Relaxed structures: monolayer ZrS2 on Pb(100)

The learned potential PET-MAD placed the sheet on the contact. DFT then relaxed the sheet and the contact's outer planes.

The sheet on a slab of the contact (Pb60S32Zr16), relaxed in r2SCAN+rVV10:
108
Lattice="14.7125 0 0 -7.3562 12.7414 0 0 0 27.3299" pbc="T T F"
Pb 2.452 0 7.115
Pb 7.356 0 7.115
Pb 12.26 0 7.115
Pb 0 2.548 7.115
Pb 4.904 2.548 7.115
Pb 9.808 2.548 7.115
Pb -2.452 5.097 7.115
Pb 2.452 5.097 7.115
Pb 7.356 5.097 7.115
Pb 0 7.645 7.115
Pb 4.904 7.645 7.115
Pb 9.808 7.645 7.115
Pb -2.452 10.193 7.115
Pb 2.452 10.193 7.115
Pb 7.356 10.193 7.115
Pb 0 0 9.387
Pb 4.904 0 9.387
Pb 9.808 0 9.387
Pb 2.452 2.548 9.387
Pb 7.356 2.548 9.387
Pb 12.26 2.548 9.387
Pb 0 5.097 9.387
Pb 4.904 5.097 9.387
Pb 9.808 5.097 9.387
Pb -2.452 7.645 9.387
Pb 2.452 7.645 9.387
Pb 7.356 7.645 9.387
Pb -4.904 10.193 9.387
Pb 0 10.193 9.387
Pb 4.904 10.193 9.387
Pb 2.452 0 12.011
Pb 7.356 0 12.011
Pb 12.26 0 12.011
Pb 0 2.548 12.011
Pb 4.904 2.548 12.011
Pb 9.808 2.548 12.011
Pb -2.452 5.097 12.011
Pb 2.452 5.097 12.011
Pb 7.356 5.097 12.011
Pb 0 7.645 12.011
Pb 4.904 7.645 12.011
Pb 9.808 7.645 12.011
Pb -2.452 10.193 12.011
Pb 2.452 10.193 12.011
Pb 7.356 10.193 12.011
Pb 0.002 0.012 14.316
Pb 4.903 -0.001 14.341
Pb 9.808 0.011 14.321
Pb 2.452 2.534 14.349
Pb 12.259 2.567 14.325
Pb 0.005 5.102 14.343
Pb 9.802 5.096 14.345
Pb 2.455 7.63 14.334
Pb 7.354 7.624 14.333
Pb -2.453 7.665 14.339
Pb -4.909 10.205 14.329
Pb 0.005 10.209 14.332
Pb 4.903 10.189 14.305
Pb 7.357 2.528 14.352
Pb 4.904 5.053 14.355
S 3.111 0.077 17.331
S 6.833 0.076 17.324
S 4.971 3.262 17.329
S -2.384 9.63 17.323
S 10.514 0.083 17.406
S 14.15 0.082 17.413
S 1.267 3.267 17.366
S 8.681 3.267 17.359
S 12.332 3.265 17.403
S -0.551 6.448 17.358
S 10.5 6.449 17.358
S 3.128 6.453 17.365
S 6.819 6.453 17.367
S 1.31 9.636 17.36
S 4.975 9.641 17.412
S 8.637 9.637 17.369
Zr 3.136 2.2 18.818
Zr 6.812 2.2 18.812
Zr 1.294 5.389 18.847
Zr 4.974 5.38 18.832
Zr 8.654 5.388 18.845
Zr -4.219 8.58 18.83
Zr -0.546 8.581 18.826
Zr -2.382 11.762 18.796
Zr 1.292 11.761 18.847
Zr -0.542 2.209 18.883
Zr 10.49 2.208 18.879
Zr -2.382 5.4 18.858
Zr 3.132 8.57 18.867
Zr 6.815 8.569 18.872
Zr -6.057 11.761 18.856
Zr 4.973 11.759 18.906
S 4.976 1.13 20.239
S 1.319 1.141 20.283
S 8.629 1.14 20.276
S 12.328 1.149 20.321
S -0.539 4.341 20.295
S 3.14 4.312 20.26
S 6.809 4.309 20.257
S 10.486 4.339 20.292
S -2.381 7.53 20.271
S 1.282 7.511 20.275
S 4.972 7.488 20.283
S 8.666 7.508 20.277
S -4.201 10.699 20.258
S -0.561 10.7 20.254
S 3.114 10.689 20.301
S 6.83 10.688 20.306

The sheet on a slab of the contact (Pb75S32Zr16), relaxed in r2SCAN+rVV10:
123
Lattice="14.7125 0 0 -7.3562 12.7414 0 0 0 29.6628" pbc="T T F"
Pb 0 0 7.115
Pb 4.904 0 7.115
Pb 9.808 0 7.115
Pb 2.452 2.548 7.115
Pb 7.356 2.548 7.115
Pb 12.26 2.548 7.115
Pb 0 5.097 7.115
Pb 4.904 5.097 7.115
Pb 9.808 5.097 7.115
Pb -2.452 7.645 7.115
Pb 2.452 7.645 7.115
Pb 7.356 7.645 7.115
Pb -4.904 10.193 7.115
Pb 0 10.193 7.115
Pb 4.904 10.193 7.115
Pb 2.452 0 9.373
Pb 7.356 0 9.373
Pb 12.26 0 9.373
Pb 0 2.548 9.373
Pb 4.904 2.548 9.373
Pb 9.808 2.548 9.373
Pb -2.452 5.097 9.373
Pb 2.452 5.097 9.373
Pb 7.356 5.097 9.373
Pb 0 7.645 9.373
Pb 4.904 7.645 9.373
Pb 9.808 7.645 9.373
Pb -2.452 10.193 9.373
Pb 2.452 10.193 9.373
Pb 7.356 10.193 9.373
Pb 0 0 11.954
Pb 4.904 0 11.954
Pb 9.808 0 11.954
Pb 2.452 2.548 11.954
Pb 7.356 2.548 11.954
Pb 12.26 2.548 11.954
Pb 0 5.097 11.954
Pb 4.904 5.097 11.954
Pb 9.808 5.097 11.954
Pb -2.452 7.645 11.954
Pb 2.452 7.645 11.954
Pb 7.356 7.645 11.954
Pb -4.904 10.193 11.954
Pb 0 10.193 11.954
Pb 4.904 10.193 11.954
Pb 2.452 0 14.391
Pb 7.356 0 14.391
Pb 12.26 0 14.391
Pb 0 2.548 14.391
Pb 4.904 2.548 14.391
Pb 9.808 2.548 14.391
Pb -2.452 5.097 14.391
Pb 2.452 5.097 14.391
Pb 7.356 5.097 14.391
Pb 0 7.645 14.391
Pb 4.904 7.645 14.391
Pb 9.808 7.645 14.391
Pb -2.452 10.193 14.391
Pb 2.452 10.193 14.391
Pb 7.356 10.193 14.391
Pb 2.475 2.545 16.744
Pb 12.236 2.543 16.745
Pb -0.002 5.111 16.731
Pb -0.001 0.036 16.766
Pb 7.356 2.505 16.758
Pb 4.931 5.089 16.758
Pb 9.781 5.089 16.758
Pb -2.491 7.652 16.765
Pb 2.488 7.65 16.764
Pb 7.357 7.663 16.766
Pb -4.927 10.217 16.777
Pb -0.002 10.155 16.773
Pb 4.925 10.216 16.776
Pb -2.454 12.697 16.769
Pb 2.454 12.698 16.769
S -1.815 4.495 19.646
S 1.867 4.495 19.645
S 0.025 7.678 19.627
S -1.836 10.87 19.647
S 1.886 10.871 19.645
S 0.026 1.302 19.674
S 3.686 1.314 19.665
S 7.381 1.325 19.669
S 11.078 1.315 19.664
S 5.549 4.511 19.703
S 9.214 4.512 19.705
S -3.677 7.687 19.683
S 3.728 7.687 19.679
S 7.383 7.69 19.745
S -5.511 10.863 19.711
S 5.564 10.864 19.708
Zr 5.542 0.249 21.148
Zr 9.222 0.248 21.146
Zr 0.026 3.445 21.145
Zr -1.807 6.623 21.139
Zr 1.859 6.623 21.136
Zr 0.026 9.804 21.116
Zr 1.867 0.261 21.182
Zr 12.897 0.261 21.181
Zr 3.696 3.439 21.162
Zr 7.381 3.434 21.191
Zr 11.068 3.439 21.163
Zr 5.534 6.625 21.213
Zr 9.229 6.625 21.216
Zr -3.644 9.811 21.178
Zr 3.695 9.81 21.175
Zr 7.381 9.817 21.231
S 1.857 2.389 22.595
S 5.532 2.364 22.59
S 9.231 2.363 22.59
S 12.907 2.388 22.595
S 0.027 5.565 22.574
S 3.675 5.557 22.599
S 7.381 5.551 22.629
S 11.088 5.557 22.601
S -1.791 8.743 22.575
S 1.843 8.742 22.573
S 5.522 8.752 22.632
S 9.24 8.752 22.634
S -3.641 11.938 22.598
S 0.026 11.919 22.562
S 3.692 11.937 22.596
S 7.381 11.954 22.626
